Relaxed structures from a DFT study of these cases:
- Sn on Ga's site near the interface of amorphous SiO2 on amorphous InGaZnO4 (model 2)
- Sn on Ga's site with added H near the interface of amorphous SiO2 on amorphous InGaZnO4 (model 2)

They can include metastable forms and reference structures, such as a clean host or a free molecule. Learned potentials proposed many of the starting structures, and made any amorphous part.

A periodic cell (Ga19HIn20O150Si35SnZn20, charge +2), relaxed in r2SCAN:
246
Lattice="11 0 0 0 11 0 0 0 26.7144" pbc="T T T"
In 8.33 5.67 0.042
O 1.309 6.953 0.028
In 10.987 9.049 0.035
Zn 8.952 1.085 0.209
O 6.954 1.358 0.19
O 3.558 9.059 0.159
Zn 10.652 3.385 0.552
O 7.219 3.872 0.562
O 6.725 6.86 0.711
O 6.818 9.421 0.913
Zn 5.869 0.067 1.024
O 9.733 10.515 0.983
Ga 2.534 10.505 1.082
Zn 2.748 7.595 1.254
O 9.849 7.771 1.282
Zn 2.304 2.586 1.633
Zn 0.021 6.246 1.633
O 3.998 6.245 1.716
O 4.183 0.051 1.83
O 9.502 2.344 1.785
O 1.461 9.133 1.784
O 0.936 4.126 1.893
O 9.133 5.313 2.042
O 1.56 0.86 2.082
In 8.569 9.168 2.229
Zn 10.519 0.714 2.421
In 7.933 3.454 2.625
In 5.789 6.662 2.573
O 3.362 3.294 3.029
O 1.401 6.727 2.957
In 2.898 5.288 3.236
O 6.581 2.052 3.4
O 7.511 7.669 3.411
Ga 4.506 10.244 3.495
O 8.92 10.802 3.527
O 6.852 5.109 3.626
Ga 1.503 8.486 3.597
O 3.444 8.749 3.719
O 6.315 10.206 3.732
In 0.175 3.62 3.76
Ga 8.668 6.065 3.75
Zn 4.76 2.391 3.971
Zn 1.904 0.719 4.071
O 0.262 1.671 4.321
Ga 7.342 0.666 4.388
O 9.285 4.113 4.395
O 4.487 6.283 4.421
O 3.781 0.621 4.521
O 0.826 9.97 4.535
O 9.902 6.938 4.738
Zn 6.926 8.696 5.042
Zn 10.096 0.146 5.103
O 1.586 4.649 5.134
Ga 5.829 5.16 5.274
Ga 3.682 7.744 5.415
O 1.744 7.763 5.53
O 8.626 1.371 5.6
O 4.632 3.681 5.554
O 5.031 9.036 5.92
In 0.235 6.3 6.14
O 6.676 6.72 6.139
O 8.248 9.589 6.149
O 6.177 0.895 6.221
Ga 2.863 3.71 6.178
In 9.136 3.241 6.384
O 7.124 4.217 6.362
Ga 1.028 9.454 6.37
In 4.294 0.039 6.53
O 2.609 1.893 6.62
O 0.007 0.005 6.89
O 3.934 6.788 7.029
Zn 6.227 2.653 7.071
Zn 7.91 0.379 7.249
O 9.581 5.237 7.234
O 2.607 9.899 7.193
Ga 7.759 5.753 7.326
Ga 0.953 1.471 7.405
Zn 5.58 7.799 7.369
O 10.971 2.999 7.474
O 10.87 8.358 7.488
Ga 9.04 8.775 7.547
O 2.941 4.239 7.947
O 8.112 2.257 8.09
O 1.051 6.121 8.234
Ga 2.953 6.079 8.365
O 8.214 7.341 8.363
O 4.342 0.443 8.641
Zn 3.354 2.434 8.642
Zn 10.984 4.513 8.697
O 5.407 2.841 8.794
O 8.434 10.088 8.793
O 7.144 5.178 9.106
O 5.532 8.509 9.133
O 1.702 1.323 9.168
Ga 0.632 7.812 9.231
In 2.825 10.081 9.24
H 5.224 7.709 9.589
O 2.538 7.836 9.58
Ga 8.564 2.732 9.784
O 4.219 5.96 9.8
Ga 8.69 6.188 9.854
Sn 5.485 4.424 9.991
O 0.684 9.704 10.01
Zn 9.909 10.59 9.983
O 9.911 1.526 10.221
O 9.475 4.423 10.184
O 10.266 7.214 10.269
In 7.207 9.028 10.294
In 5.141 1.192 10.44
Ga 0.646 1.987 10.531
O 3.944 3.039 10.732
O 1.018 3.797 10.803
O 7.26 2.273 11.059
Ga 3.56 7.161 11.207
O 7.835 7.158 11.202
O 3.466 10.729 11.179
O 6.175 10.605 11.297
O 8.847 9.803 11.534
Ga 2.663 3.95 11.671
Zn 10.529 4.666 11.944
O 5.857 4.777 11.9
O 5.194 7.879 11.914
In 1.504 10.168 11.939
O 0.913 1.165 12.142
O 2.901 5.719 12.24
In 9.63 7.965 12.322
O 2.613 8.334 12.348
In 7.681 0.498 12.394
Zn 6.932 3.42 12.782
O 10.754 6.31 12.845
In 6.639 6.497 12.826
In 4.361 9.641 12.837
Zn 1.401 7.077 13.293
O 2.589 3.411 13.408
O 0.26 9.072 13.423
O 6.177 1.817 13.452
O 8.089 4.806 13.522
O 10.322 3.505 13.626
O 9.028 0.778 13.825
O 8.123 7.645 13.854
O 2.399 10.503 13.924
In 0.908 2.137 13.956
O 5.564 10.489 14.229
In 3.443 5.082 14.288
O 5.238 6.252 14.444
Si 9.158 4.158 14.595
Si 1.097 9.867 14.624
Si 5.59 1.015 14.76
O 0.141 0.106 15.077
O 2.143 6.515 15.11
Si 9.491 0.042 15.16
O 4.138 1.6 15.197
O 8.898 9.569 15.344
O 8.244 3.085 15.401
Si 8.129 8.165 15.396
O 3.981 8.258 15.646
O 1.636 2.557 15.756
O 9.835 5.063 15.767
Si 5.261 7.265 15.753
O 6.564 8.177 15.828
O 1.386 8.904 15.87
O 6.572 1.205 16.043
Si 2.494 7.759 16.124
Si 3.163 2.446 16.157
O 3.869 4.019 16.175
O 9.157 0.866 16.49
Si 7.95 1.928 16.496
O 8.869 7.292 16.51
O 5.065 6.254 16.995
Si 9.384 5.886 17.102
Si 4.631 4.772 17.466
O 3.171 1.934 17.668
O 2.552 7.465 17.687
O 5.907 3.921 17.868
O 8.205 5.134 17.912
O 7.974 2.489 17.998
O 10.559 6.195 18.162
O 0.75 0.765 18.407
Si 7.388 3.886 18.531
O 3.613 4.831 18.686
Si 2.019 1.754 18.792
O 1.397 3.17 19.257
Si 2.574 7.894 19.256
O 9.877 9.753 19.253
O 2.981 9.435 19.479
Si 10.852 0.04 19.567
Si 10.844 6.534 19.734
O 1.126 7.505 19.829
O 2.9 1.067 19.966
O 7.365 3.883 20.134
O 3.649 7.025 20.072
Si 3.771 5.429 20.198
O 9.903 1.119 20.343
O 9.672 7.407 20.444
O 0.088 5.115 20.496
Si 2.554 10.598 20.538
Si 9.283 8.974 20.597
O 0.956 10.516 20.645
Si 1.229 3.968 20.657
O 5.22 5.177 20.782
O 7.69 9.027 20.95
O 2.611 4.723 21.059
Si 6.492 4.422 21.39
Si 9.364 0.574 21.783
O 0.951 2.841 21.783
O 9.806 9.966 21.83
O 7.742 0.512 21.887
O 3.192 10.482 21.987
O 7.35 5.471 22.233
Si 7.23 9.979 22.211
O 5.93 3.199 22.281
O 5.642 9.809 22.317
O 9.998 1.501 22.942
Si 4.407 10.562 23.019
Si 0.429 2.231 23.171
O 4.921 1.039 23.412
O 9.622 4.961 23.411
O 8.836 7.378 23.361
Si 8.263 5.862 23.498
Si 5.348 2.568 23.627
O 7.842 9.704 23.703
O 1.353 1.167 24.002
O 3.978 3.292 24.184
O 0.459 3.433 24.248
O 0.946 5.964 24.349
Si 8.882 8.647 24.363
O 3.869 9.855 24.363
Si 10.773 4.854 24.507
O 6.475 2.763 24.792
O 10.326 9.156 24.814
O 7.523 5.604 24.884
O 3.184 7.306 24.914
Si 4.009 8.628 25.383
Si 2.069 6.272 25.467
O 5.589 8.286 25.451
Si 1.174 1.198 25.62
Si 3.472 3.426 25.705
O 8.186 8.159 25.781
O 2.785 4.864 25.941
O 10.22 4.871 26.066
O 10.745 1.736 26.17
O 2.353 2.29 26.236
O 1.518 10.742 26.237
Si 6.351 2.817 26.407
Si 6.762 8.216 26.527
O 4.738 3.065 26.698

A periodic cell (Ga19HIn20O150Si35SnZn20, charge +2), relaxed in r2SCAN:
246
Lattice="11 0 0 0 11 0 0 0 26.7144" pbc="T T T"
In 8.286 5.638 0.024
O 1.316 6.933 0.058
O 3.604 9.1 0.133
In 10.988 9.089 0.065
Zn 8.963 1.124 0.205
O 6.958 1.349 0.199
Zn 10.686 3.398 0.564
O 7.227 3.853 0.574
O 6.67 6.835 0.697
O 6.806 9.414 0.882
Zn 5.866 0.063 1.029
O 9.734 10.558 0.989
Ga 2.558 10.526 1.084
Zn 2.792 7.644 1.193
O 9.896 7.848 1.37
Zn 0.02 6.266 1.605
Zn 2.34 2.581 1.672
O 3.925 6.26 1.733
O 9.516 2.368 1.784
O 1.525 9.114 1.778
O 4.196 0.046 1.856
O 0.963 4.125 1.92
O 9.14 5.354 2.034
O 1.577 0.856 2.087
In 8.539 9.227 2.209
Zn 10.506 0.733 2.454
In 5.736 6.665 2.573
In 7.939 3.433 2.655
O 3.378 3.323 3.066
O 1.228 6.7 3.112
In 2.823 5.307 3.254
O 7.502 7.693 3.334
O 6.57 2.05 3.412
Ga 4.508 10.242 3.529
O 8.902 10.816 3.543
O 6.827 5.112 3.593
Ga 1.535 8.482 3.588
Ga 8.575 6.092 3.677
O 3.453 8.732 3.741
O 6.319 10.21 3.743
In 0.173 3.582 3.774
Zn 4.762 2.404 4.016
Zn 1.901 0.681 4.083
O 0.255 1.624 4.305
Ga 7.317 0.687 4.445
O 9.283 4.057 4.378
O 4.449 6.266 4.415
O 3.774 0.622 4.535
O 0.816 9.923 4.538
Zn 6.931 8.723 5.027
Zn 10.07 0.11 5.132
O 1.593 4.621 5.159
O 9.427 6.725 5.197
Ga 5.823 5.191 5.293
Ga 3.708 7.741 5.457
O 8.637 1.361 5.625
O 4.679 3.689 5.619
O 1.756 7.734 5.575
O 6.668 6.837 5.935
O 5.013 9.063 5.951
O 6.178 0.961 6.215
Ga 2.89 3.695 6.219
In 0.327 6.26 6.183
O 8.246 9.591 6.188
In 9.185 3.198 6.439
O 7.232 4.38 6.352
Ga 1.02 9.433 6.392
In 4.307 0.065 6.562
Ga 8.236 6.023 6.643
O 2.654 1.875 6.651
O 0.006 10.979 6.89
O 4.014 6.744 7.036
Zn 6.281 2.775 7.106
O 9.801 5.14 7.235
O 2.588 9.923 7.202
Zn 7.879 0.381 7.29
Zn 5.686 7.766 7.348
Ga 0.997 1.406 7.428
O 0.022 2.923 7.503
O 10.853 8.33 7.48
Ga 9.019 8.759 7.607
O 2.875 4.242 7.978
O 8.08 2.26 8.087
O 8.208 7.157 8.171
O 1.124 6.155 8.288
Ga 3.018 6.087 8.396
O 4.38 0.382 8.666
Zn 3.336 2.447 8.695
Zn 0.159 4.452 8.732
O 5.331 2.86 8.776
O 8.38 10.023 8.841
O 5.593 8.428 9.12
O 1.702 1.296 9.203
Ga 0.641 7.818 9.248
In 2.828 10.075 9.258
O 7.304 4.751 9.467
H 5.269 7.611 9.539
O 2.577 7.858 9.606
Ga 8.663 6.111 9.747
Ga 8.434 2.956 9.763
O 4.299 5.96 9.814
O 0.663 9.711 10.012
Zn 9.858 10.628 10.002
Sn 5.483 4.354 10.121
O 9.649 4.46 10.144
O 9.793 1.586 10.23
O 10.178 7.288 10.18
In 7.128 9.017 10.418
In 5.138 1.173 10.453
Ga 0.556 1.974 10.518
O 3.944 3.001 10.778
O 1.056 3.76 10.778
O 7.184 2.318 11.068
O 7.816 7.107 11.133
Ga 3.597 7.18 11.215
O 3.469 10.737 11.195
O 6.171 10.632 11.376
O 8.829 9.814 11.557
Ga 2.657 3.938 11.685
Zn 10.558 4.671 11.918
O 5.238 7.918 11.906
In 1.505 10.176 11.938
O 0.866 1.16 12.131
O 5.686 4.761 12.077
O 2.887 5.729 12.207
In 7.746 0.587 12.346
In 9.628 7.952 12.254
O 2.65 8.348 12.366
O 10.784 6.332 12.775
In 6.654 6.481 12.813
Zn 6.86 3.425 12.865
In 4.364 9.666 12.868
Zn 1.412 7.094 13.29
O 2.582 3.427 13.423
O 0.268 9.068 13.413
O 6.197 1.775 13.483
O 8.086 4.804 13.505
O 10.335 3.529 13.609
O 9.069 0.826 13.811
O 8.134 7.644 13.82
In 0.9 2.133 13.946
O 2.388 10.527 13.922
In 3.495 5.103 14.241
O 5.515 10.468 14.317
O 5.254 6.287 14.45
Si 9.161 4.161 14.576
Si 1.095 9.867 14.618
Si 5.585 1.002 14.796
O 0.141 0.1 15.087
Si 9.493 0.061 15.142
O 2.175 6.521 15.084
O 4.141 1.632 15.2
O 8.878 9.595 15.293
O 8.242 3.085 15.377
Si 8.144 8.175 15.359
O 3.995 8.276 15.67
O 1.619 2.55 15.752
O 9.828 5.063 15.757
Si 5.276 7.284 15.765
O 6.592 8.175 15.831
O 1.394 8.9 15.86
O 6.565 1.22 16.077
Si 3.15 2.472 16.145
Si 2.505 7.759 16.111
O 3.851 4.048 16.164
O 9.153 0.871 16.48
Si 7.955 1.942 16.491
O 8.918 7.321 16.469
O 5.075 6.266 17.003
Si 9.382 5.906 17.08
Si 4.627 4.783 17.453
O 3.161 1.968 17.662
O 2.541 7.447 17.674
O 5.902 3.92 17.843
O 8.176 5.182 17.883
O 8.005 2.531 17.983
O 10.546 6.191 18.161
O 0.739 0.783 18.408
Si 7.384 3.917 18.504
O 3.623 4.833 18.688
Si 2.014 1.771 18.782
Si 2.568 7.893 19.235
O 1.389 3.18 19.265
O 9.874 9.765 19.263
O 2.971 9.439 19.447
Si 10.85 0.053 19.57
Si 10.84 6.536 19.728
O 1.122 7.507 19.818
O 2.9 1.073 19.948
O 7.354 3.909 20.109
O 3.646 7.036 20.062
Si 3.77 5.441 20.194
O 9.906 1.123 20.365
O 9.675 7.412 20.448
O 0.083 5.123 20.502
Si 2.558 10.601 20.51
Si 9.294 8.978 20.606
O 0.961 10.523 20.64
Si 1.228 3.98 20.661
O 5.212 5.194 20.802
O 7.703 9.027 20.97
O 2.609 4.739 21.058
Si 6.495 4.437 21.377
Si 9.381 0.571 21.806
O 0.959 2.857 21.796
O 9.821 9.962 21.847
O 7.761 0.507 21.933
O 3.213 10.48 21.953
O 7.369 5.483 22.21
Si 7.248 9.97 22.236
O 5.952 3.215 22.286
O 5.66 9.806 22.329
O 10.02 1.499 22.963
Si 4.415 10.569 22.995
Si 0.446 2.24 23.182
O 4.921 1.048 23.39
O 9.617 4.933 23.424
O 8.866 7.355 23.384
Si 8.266 5.847 23.491
Si 5.36 2.573 23.621
O 7.847 9.672 23.731
O 1.375 1.177 24.013
O 3.991 3.294 24.189
O 0.477 3.441 24.265
O 3.864 9.858 24.333
O 0.932 5.974 24.369
Si 8.893 8.62 24.389
Si 10.77 4.852 24.52
O 6.48 2.746 24.799
O 10.327 9.147 24.848
O 7.497 5.58 24.862
O 3.172 7.317 24.933
O 5.599 8.277 25.412
Si 4.023 8.64 25.354
Si 2.067 6.268 25.479
Si 1.188 1.208 25.629
Si 3.482 3.425 25.708
O 8.197 8.104 25.806
O 2.791 4.863 25.938
O 10.208 4.877 26.079
O 10.76 1.752 26.176
O 1.521 10.747 26.248
O 2.369 2.288 26.25
Si 6.353 2.804 26.412
Si 6.75 8.193 26.515
O 4.745 3.069 26.706

A periodic cell (Ga19HIn20O150Si35SnZn20, charge +2), relaxed in r2SCAN:
246
Lattice="11 0 0 0 11 0 0 0 26.7144" pbc="T T T"
In 10.962 9.007 0.031
In 8.4 5.772 0.088
O 3.514 9.022 0.15
Zn 8.998 1.136 0.209
O 6.966 1.442 0.171
Zn 10.713 3.487 0.58
O 7.231 3.941 0.554
O 6.718 6.895 0.746
Zn 5.848 0.142 0.926
O 6.748 9.458 0.9
O 9.702 10.516 0.973
Ga 2.52 10.48 1.066
Zn 2.642 7.53 1.212
O 9.709 7.776 1.269
Zn 2.337 2.529 1.653
O 3.943 6.218 1.684
O 4.186 0.051 1.778
O 9.553 2.39 1.818
O 1.418 9.147 1.801
O 1.014 4.063 1.974
O 1.567 0.828 2.104
O 9.08 5.302 2.096
In 8.46 9.2 2.233
Zn 10.703 6.525 2.304
Zn 10.527 0.682 2.409
In 7.88 3.416 2.577
In 5.709 6.648 2.569
O 1.464 6.796 2.938
O 3.455 3.269 2.98
In 2.818 5.21 3.156
O 6.585 1.995 3.385
Ga 4.529 10.25 3.433
O 7.448 7.629 3.458
O 8.922 10.78 3.535
O 6.746 5.059 3.629
Ga 1.597 8.553 3.614
In 0.036 3.559 3.721
O 3.5 8.748 3.723
O 6.322 10.159 3.745
Ga 8.487 5.978 3.814
Zn 4.783 2.366 3.972
Zn 1.894 0.738 4.102
O 0.216 1.631 4.321
Ga 7.341 0.624 4.4
O 9.154 4.048 4.397
O 4.414 6.237 4.414
O 10.038 6.747 4.429
O 3.788 0.604 4.483
O 0.876 9.977 4.595
Zn 10.092 0.107 5.122
O 1.513 4.604 5.075
Zn 6.851 8.664 5.101
Ga 5.73 5.141 5.295
Ga 3.688 7.692 5.444
O 1.757 7.752 5.536
O 8.605 1.311 5.63
O 4.567 3.631 5.578
O 5.006 8.975 5.987
Ga 2.765 3.648 6.127
In 0.241 6.298 6.07
O 6.626 6.709 6.149
O 6.144 0.852 6.181
O 8.234 9.546 6.152
In 9.043 3.208 6.375
O 7.056 4.211 6.364
Ga 1.053 9.445 6.436
In 4.247 0.002 6.478
O 2.504 1.82 6.557
O 10.974 10.954 6.922
Zn 6.118 2.624 6.985
O 3.929 6.684 7.046
O 9.55 5.279 7.125
Zn 7.844 0.349 7.268
Ga 7.728 5.754 7.308
O 2.638 9.821 7.273
Ga 0.872 1.442 7.44
O 10.853 2.959 7.461
Zn 5.544 7.716 7.499
O 10.835 8.319 7.462
Ga 9.024 8.799 7.586
O 2.719 4.155 7.903
O 8.02 2.239 8.089
O 1.034 6.138 8.197
Ga 2.936 5.957 8.37
O 8.172 7.352 8.387
O 4.348 0.448 8.586
Zn 3.254 2.356 8.563
O 5.194 2.87 8.63
Zn 10.985 4.528 8.578
O 8.381 10.08 8.822
O 7.17 5.159 9.077
O 5.375 8.594 9.145
O 1.597 1.434 9.184
Ga 0.614 7.822 9.22
In 3.515 9.605 9.169
O 2.543 7.72 9.611
Ga 8.52 2.794 9.741
O 4.199 5.758 9.811
Ga 8.695 6.161 9.829
Sn 5.591 4.279 9.952
O 9.525 4.414 10.124
O 0.451 9.584 10.086
Zn 9.765 10.606 10.097
In 7.068 8.939 10.247
O 10.299 7.084 10.263
In 5.107 1.206 10.377
O 9.775 1.56 10.354
Ga 0.549 2.016 10.551
O 6.965 2.823 10.815
O 4.078 3.004 10.871
O 1.056 3.798 10.885
Ga 3.726 7.112 11.134
O 3.572 10.581 11.121
O 7.852 7.085 11.214
O 6.292 10.75 11.152
O 8.72 9.68 11.602
Ga 2.713 3.893 11.687
In 1.575 10.152 11.727
Zn 10.578 4.707 11.888
O 5.781 4.923 11.971
O 5.299 7.934 11.979
O 0.95 1.135 12.116
H 4.827 5.115 12.182
In 9.701 7.928 12.228
O 3.261 5.612 12.277
O 2.674 8.235 12.287
In 7.505 0.062 12.732
Zn 6.994 3.421 12.733
O 10.82 6.299 12.87
In 6.751 6.59 12.929
In 4.292 9.581 12.919
Zn 1.419 7.154 13.298
O 0.336 9.071 13.344
O 2.568 3.424 13.446
O 6.224 1.869 13.452
O 8.091 4.829 13.501
O 10.319 3.519 13.615
O 8.997 0.752 13.846
O 2.481 10.485 13.82
In 0.903 2.151 13.915
O 8.254 7.695 13.902
O 5.728 10.538 14.114
In 3.394 5.083 14.378
O 5.274 6.235 14.467
Si 1.156 9.888 14.516
Si 9.172 4.189 14.581
Si 5.66 1.068 14.76
O 0.195 0.122 14.985
O 2.153 6.569 15.13
Si 9.554 0.072 15.18
O 4.188 1.541 15.228
O 8.249 3.132 15.401
Si 8.202 8.191 15.449
O 8.928 9.621 15.442
O 4.039 8.282 15.615
O 1.667 2.491 15.736
O 9.837 5.107 15.751
Si 5.301 7.255 15.76
O 6.613 8.163 15.82
O 1.456 8.979 15.805
O 6.659 1.192 16.031
Si 2.536 7.827 16.118
Si 3.183 2.404 16.165
O 3.896 3.983 16.186
O 9.275 0.96 16.48
Si 8.016 1.966 16.498
O 8.919 7.328 16.577
O 5.057 6.255 17.001
Si 9.411 5.893 17.12
Si 4.641 4.766 17.481
O 3.183 1.917 17.682
O 2.586 7.563 17.681
O 5.92 3.93 17.897
O 8.214 5.143 17.904
O 7.996 2.508 18.004
O 10.591 6.164 18.179
O 0.76 0.768 18.413
Si 7.408 3.902 18.553
O 3.595 4.843 18.671
Si 2.022 1.76 18.807
O 9.877 9.762 19.25
O 1.403 3.183 19.254
Si 2.588 7.931 19.269
O 3.008 9.461 19.528
Si 10.854 0.045 19.573
Si 10.861 6.543 19.748
O 1.133 7.53 19.812
O 2.897 1.089 19.992
O 3.65 7.032 20.063
O 7.402 3.913 20.154
Si 3.776 5.437 20.188
O 9.908 1.13 20.337
O 9.677 7.418 20.436
O 0.117 5.133 20.52
Si 9.276 8.984 20.597
Si 2.553 10.624 20.577
Si 1.245 3.971 20.667
O 5.245 5.194 20.719
O 0.955 10.52 20.651
O 7.681 9.043 20.939
O 2.636 4.717 21.06
Si 6.491 4.447 21.394
Si 9.363 0.588 21.778
O 0.962 2.833 21.775
O 9.8 9.978 21.824
O 7.741 0.533 21.861
O 3.165 10.528 22.036
Si 7.212 10.008 22.193
O 5.891 3.223 22.255
O 7.297 5.5 22.278
O 5.619 9.867 22.287
O 10 1.511 22.935
Si 4.405 10.61 23.042
Si 0.429 2.245 23.174
O 4.917 1.087 23.431
O 9.581 4.975 23.401
O 8.806 7.406 23.368
Si 8.237 5.89 23.531
Si 5.326 2.624 23.626
O 7.809 9.733 23.686
O 1.352 1.195 24.016
O 3.958 3.354 24.175
O 0.444 3.462 24.222
O 0.908 5.993 24.269
Si 8.846 8.681 24.366
O 3.902 9.908 24.397
Si 10.748 4.878 24.486
O 6.469 2.84 24.769
O 3.178 7.341 24.796
O 10.284 9.196 24.818
O 7.537 5.652 24.939
Si 2.025 6.356 25.379
O 5.557 8.262 25.447
Si 3.984 8.632 25.368
Si 1.184 1.241 25.637
Si 3.452 3.512 25.699
O 8.145 8.21 25.784
O 2.729 4.942 25.903
O 10.216 4.891 26.044
O 10.768 1.803 26.198
O 2.367 2.34 26.236
O 1.512 10.778 26.239
Si 6.355 2.907 26.385
Si 6.72 8.23 26.533
O 1.271 7.124 26.592
O 4.742 3.169 26.673

A periodic cell (Ga19HIn20O150Si35SnZn20, charge +2), relaxed in r2SCAN:
246
Lattice="11 0 0 0 11 0 0 0 26.7144" pbc="T T T"
In 10.978 9.016 0.027
In 8.391 5.764 0.068
O 3.528 9.04 0.139
Zn 9.003 1.148 0.202
O 6.97 1.442 0.18
O 7.236 3.939 0.548
Zn 10.726 3.494 0.576
O 6.718 6.893 0.735
Zn 5.852 0.135 0.924
O 6.762 9.459 0.895
O 9.714 10.531 0.967
Ga 2.531 10.493 1.06
Zn 2.664 7.546 1.206
O 9.729 7.795 1.274
Zn 2.352 2.542 1.66
O 3.951 6.228 1.692
O 4.193 0.06 1.783
O 9.562 2.402 1.816
O 1.434 9.158 1.794
O 1.02 4.075 1.979
O 1.573 0.841 2.1
O 9.081 5.315 2.09
In 8.479 9.219 2.223
Zn 10.719 6.522 2.278
Zn 10.536 0.697 2.401
In 7.89 3.429 2.575
In 5.72 6.657 2.568
O 1.467 6.804 2.94
O 3.463 3.279 2.997
In 2.823 5.221 3.162
O 6.596 2.022 3.401
O 7.46 7.648 3.434
Ga 4.532 10.264 3.444
O 8.935 10.798 3.537
O 6.758 5.075 3.645
Ga 1.605 8.562 3.603
In 0.039 3.571 3.724
O 3.511 8.752 3.709
O 6.332 10.193 3.74
Ga 8.498 5.998 3.801
Zn 4.795 2.381 3.996
Zn 1.901 0.747 4.092
O 0.228 1.645 4.327
Ga 7.354 0.65 4.403
O 9.152 4.043 4.402
O 4.423 6.246 4.424
O 10.042 6.75 4.445
O 3.791 0.622 4.485
O 0.894 9.984 4.59
Zn 10.11 0.122 5.121
O 1.526 4.607 5.08
Zn 6.865 8.695 5.062
Ga 5.737 5.154 5.308
Ga 3.693 7.707 5.437
O 1.773 7.757 5.532
O 4.586 3.646 5.605
O 8.611 1.304 5.652
O 5.004 9.014 5.951
Ga 2.778 3.652 6.138
In 0.273 6.3 6.074
O 6.661 6.757 6.105
O 6.132 0.908 6.21
O 8.218 9.552 6.162
In 9.058 3.199 6.387
O 7.067 4.261 6.428
Ga 1.081 9.454 6.432
In 4.23 0.059 6.498
O 2.533 1.825 6.582
O 10.996 10.957 6.913
Zn 6.115 2.668 7.091
O 9.596 5.255 7.098
O 3.953 6.71 7.06
Ga 7.824 5.821 7.198
Zn 7.81 0.353 7.277
O 2.663 9.816 7.279
Zn 5.563 7.788 7.421
O 10.857 8.326 7.447
Ga 0.896 1.435 7.455
O 10.859 2.943 7.486
Ga 9.061 8.825 7.572
O 2.687 4.182 7.903
O 8.002 2.268 8.098
O 1.04 6.16 8.218
O 8.273 7.296 8.347
Ga 2.951 5.979 8.386
O 4.379 0.417 8.611
Zn 3.249 2.421 8.634
Zn 0.067 4.497 8.607
O 5.178 2.915 8.726
O 8.398 10.069 8.816
O 6.85 5.409 9.132
O 5.449 8.519 9.136
O 1.606 1.449 9.194
H 6.388 6.261 9.234
Ga 0.648 7.87 9.222
In 3.574 9.566 9.175
O 2.56 7.74 9.617
Ga 8.484 2.762 9.773
Ga 8.82 6.246 9.843
O 4.125 5.728 9.883
O 0.492 9.649 10.016
O 9.416 4.46 10.062
Zn 9.774 10.594 10.116
Sn 5.455 4.213 10.212
O 10.365 7.16 10.323
In 7.08 9.001 10.28
O 9.755 1.555 10.365
In 4.993 1.147 10.46
Ga 0.531 1.996 10.557
O 6.959 2.838 10.848
O 3.885 2.929 10.851
O 0.937 3.808 10.855
O 6.361 10.814 11.108
Ga 3.655 7.072 11.198
O 7.837 7.101 11.165
O 3.606 10.521 11.158
O 8.717 9.691 11.606
Ga 2.593 3.923 11.692
In 1.574 10.134 11.718
Zn 10.483 4.676 11.947
O 5.226 7.898 11.992
O 0.971 1.129 12.108
O 5.647 4.816 12.14
O 2.867 5.687 12.263
In 9.67 7.952 12.317
O 2.599 8.241 12.323
In 7.494 0.074 12.755
Zn 6.938 3.449 12.801
In 6.693 6.494 12.841
O 10.716 6.279 12.924
In 4.221 9.488 13.045
Zn 1.443 6.924 13.24
O 0.248 9.156 13.256
O 2.631 3.375 13.43
O 6.224 1.838 13.462
O 8.154 4.798 13.505
O 10.349 3.455 13.625
O 2.438 10.475 13.846
O 9.002 0.711 13.874
In 0.957 2.103 13.932
O 8.124 7.702 13.866
O 5.706 10.516 14.108
In 3.617 5.034 14.21
O 5.342 6.259 14.49
Si 1.097 9.836 14.481
Si 9.205 4.133 14.594
Si 5.641 1.041 14.765
O 0.194 0.076 15.046
O 2.264 6.431 15.073
Si 9.553 0.023 15.207
O 4.173 1.521 15.224
O 8.264 3.085 15.411
Si 8.152 8.163 15.427
O 8.954 9.553 15.431
O 4.012 8.285 15.54
O 1.375 8.806 15.678
O 1.673 2.485 15.751
O 9.891 5.027 15.77
Si 5.297 7.289 15.767
O 6.585 8.224 15.874
O 6.638 1.163 16.036
Si 2.521 7.729 16.03
O 3.939 3.983 16.14
Si 3.197 2.425 16.158
O 9.239 0.891 16.514
Si 8.002 1.923 16.508
O 8.861 7.231 16.501
O 5.03 6.29 17.003
Si 9.433 5.852 17.101
Si 4.649 4.778 17.443
O 2.574 7.558 17.611
O 3.209 1.957 17.683
O 5.949 3.97 17.855
O 8.282 5.091 17.935
O 7.965 2.466 18.014
O 10.605 6.212 18.143
O 0.777 0.788 18.397
Si 7.414 3.88 18.548
O 3.613 4.819 18.647
Si 2.041 1.778 18.796
Si 2.601 7.935 19.195
O 9.882 9.787 19.235
O 1.412 3.193 19.253
O 3.015 9.47 19.457
Si 10.871 0.062 19.553
Si 10.877 6.566 19.716
O 1.16 7.538 19.778
O 2.91 1.091 19.978
O 3.679 7.044 19.979
O 7.379 3.887 20.149
Si 3.788 5.451 20.147
O 9.936 1.149 20.333
O 9.703 7.441 20.422
O 0.117 5.152 20.488
Si 2.57 10.613 20.533
Si 9.297 9.004 20.584
O 0.972 10.514 20.62
Si 1.253 3.999 20.652
O 5.246 5.214 20.716
O 7.703 9.058 20.937
O 2.638 4.762 21.032
Si 6.485 4.451 21.383
Si 9.389 0.603 21.771
O 0.981 2.875 21.78
O 9.823 9.993 21.816
O 7.766 0.547 21.865
O 3.189 10.488 21.989
Si 7.238 10.02 22.192
O 5.88 3.24 22.259
O 7.314 5.496 22.256
O 5.648 9.877 22.291
O 10.025 1.527 22.929
Si 4.41 10.607 23.015
Si 0.45 2.267 23.169
O 4.89 1.095 23.402
O 9.592 4.976 23.4
O 8.812 7.404 23.363
Si 8.243 5.886 23.515
Si 5.314 2.625 23.62
O 7.834 9.739 23.687
O 1.371 1.214 24.013
O 3.954 3.359 24.182
O 0.459 3.473 24.234
O 0.915 6.005 24.275
Si 8.86 8.677 24.361
O 3.901 9.909 24.374
Si 10.757 4.888 24.487
O 6.458 2.821 24.768
O 3.19 7.345 24.8
O 10.3 9.187 24.816
O 7.534 5.643 24.92
Si 2.035 6.364 25.383
O 5.569 8.28 25.439
Si 3.994 8.644 25.355
Si 1.192 1.253 25.633
Si 3.455 3.52 25.705
O 8.157 8.2 25.781
O 2.736 4.951 25.912
O 10.221 4.902 26.046
O 10.773 1.811 26.195
O 2.369 2.35 26.246
O 1.519 10.789 26.236
Si 6.354 2.902 26.384
Si 6.73 8.233 26.525
O 1.285 7.132 26.599
O 4.744 3.175 26.68
